Computed properties of V4GeTe8 (F-43m)

V4GeTe8 was built from V4SiSe8 (F-43m; itself a constructed crystal) by replacing Se by Te, then replacing Si by Ge.

Method
Structure relaxed by PBEsol in our DFT code. Also run on that structure: the hybrid HSE06 (VASP).

Computing times, on virtual CPUs of a shared AMD EPYC server
Method | k-points | One run
PBEsol (our DFT code) | 5×5×5 | 69 s on 1 CPU
r2SCAN (our DFT code) | 5×5×5 | 79 s on 1 CPU
HSE06 (VASP) | 3×3×3 | not given
PBEsol+DMFT (w2dynamics) | 6×6×6 | not given
One run is the wall time to compute the 13-atom cell from scratch, at fixed geometry with those k-points, plus any analysis of its bands, orbitals and charges, which differs between methods. DMFT's k-points and times are for primitive cells, which can have fewer atoms, and one run covers its bands and all the iterations of its loop.

Bulk V4GeTe8 was computed with parallel spins. At its relaxed geometry under PBEsol, the lower of two antiparallel starts ends within 15 meV per magnetic atom, so the true order is left open.

Structure
The crystal is cubic (F-43m). Its primitive cell in POSCAR format:
V4GeTe8
1.0
0 5.4034 5.4034
5.4034 0 5.4034
5.4034 5.4034 0
Ge V Te
1 4 8
Direct
0 0 0
0.6012 0.1965 0.6012
0.6012 0.6012 0.1965
0.6012 0.6012 0.6012
0.1965 0.6012 0.6012
0.8592 0.4223 0.8592
0.8592 0.8592 0.4223
0.8592 0.8592 0.8592
0.4223 0.8592 0.8592
0.3653 0.9041 0.3653
0.3653 0.3653 0.9041
0.3653 0.3653 0.3653
0.9041 0.3653 0.3653

Properties
Formation energy (eV/atom): PBEsol gives −0.294
Spin moment per atom (μB): PBEsol gives 0.33, HSE06 gives 0.57
Volume per atom (Å³): PBEsol gives 24.27
Bulk modulus (GPa): PBEsol gives 57

It has no band gap in PBEsol, and the states at the Fermi level are mainly V d. The machine-learned potential SevenNet-l3i5 disagrees on the volume per atom, giving 26.95 Å³. The hybrid HSE06 in our DFT code has no result, as its electronic state failed the program's own checks. The hybrid HSE03 in our DFT code has no result, as its electronic state failed the program's own checks. Dynamical mean-field theory (PBEsol+DMFT in w2dynamics; U = 4.9 eV and J = 0.64 eV on V d; a static U of 2 eV on Te p) describes the paramagnet at 600 K. Such results depend on U and J, and some true Mott insulators stay metals. The paramagnet is a metal whose quasiparticles are damped, so its mass enhancement is rough. It has a mass enhancement of 2.7 and unscreened d moments of up to 1.2 μB.

Stability
At 0 K, PBEsol finds no imaginary vibration at the zone centre, though r2SCAN in our DFT code finds it unstable, with imaginary vibration at the zone centre (down to 461i cm⁻¹).